Relaxed structures: In0.9375Al0.0625As0.3125P0.6875/InP on InP(001)

Each layer is strained to the substrate's lattice, and an alloy is one quasirandom cell.

A superlattice of the two layers (AlAs9In47P39), relaxed in r2SCAN:
96
Lattice="8.3226 0 0 0 8.3226 0 0 0 35.5257" pbc="T T T"
In 4.201 4.174 0.705
In 8.285 4.164 0.688
In 8.318 8.317 0.735
In 4.166 8.307 0.752
As 2.074 4.175 2.211
P 6.251 4.183 2.205
P 2.072 8.302 2.21
P 6.25 8.297 2.226
In 6.246 2.088 3.642
In 2.079 2.035 3.691
In 6.283 6.23 3.73
In 2.037 6.281 3.752
As 4.177 2.083 5.22
As 8.309 2.083 5.225
P 0.001 6.233 5.27
As 4.158 6.232 5.266
In 4.183 0.015 6.789
In 4.137 4.137 6.821
In 0.022 4.177 6.783
In 8.3 8.298 6.752
P 6.25 4.167 8.234
P 6.252 8.318 8.238
As 2.07 0.1 8.327
P 2.07 4.061 8.328
Al 2.076 2.127 9.733
In 6.249 2.079 9.684
In 2.081 6.202 9.731
In 6.242 6.246 9.693
P 0.092 2.085 11.069
P 4.072 2.085 11.07
P 4.175 6.245 11.162
P 8.31 6.245 11.163
In 0.02 0.027 12.589
In 4.142 0.02 12.598
In 4.19 4.146 12.581
In 8.296 4.14 12.572
P 6.248 0.013 14.046
As 2.076 4.171 14.105
P 6.249 4.153 14.071
P 2.075 8.319 14.09
In 6.244 2.075 15.532
In 6.285 6.252 15.537
In 2.08 2.037 15.588
In 2.035 6.291 15.621
As 4.178 2.073 17.12
As 8.307 2.074 17.12
As 4.183 6.253 17.096
P 8.298 6.255 17.104
In 8.318 4.208 18.624
In 8.308 8.282 18.643
In 4.165 4.17 18.661
In 4.175 8.317 18.68
P 2.07 4.173 20.107
P 6.252 4.172 20.118
P 2.07 8.313 20.113
P 6.252 8.314 20.141
In 2.071 2.082 21.57
In 6.252 2.087 21.584
In 2.079 6.242 21.591
In 6.243 6.238 21.603
P 4.158 2.083 23.037
P 0.003 2.083 23.055
P 0.003 6.241 23.062
P 4.158 6.241 23.058
In 0.001 0.002 24.521
In 4.16 0.005 24.514
In 0.002 4.16 24.523
In 4.16 4.157 24.516
P 2.082 0.001 25.985
P 6.24 0.001 25.984
P 2.082 4.16 25.985
P 6.24 4.16 25.984
In 2.081 6.241 27.449
In 6.241 6.241 27.449
In 2.081 2.081 27.45
In 6.242 2.081 27.451
P 0.001 2.082 28.915
P 4.16 2.082 28.915
P 0.001 6.239 28.917
P 4.16 6.239 28.916
In 0.004 0.001 30.377
In 4.157 0 30.375
In 0 4.159 30.386
In 4.161 4.16 30.384
P 2.082 0.002 31.85
P 6.24 0.001 31.831
P 2.082 4.157 31.856
P 6.24 4.158 31.853
In 2.086 2.077 33.325
In 6.237 2.068 33.309
In 2.082 6.243 33.315
In 6.241 6.252 33.3
P 4.17 2.067 34.799
P 8.314 2.066 34.778
P 4.169 6.253 34.771
P 8.316 6.253 34.768
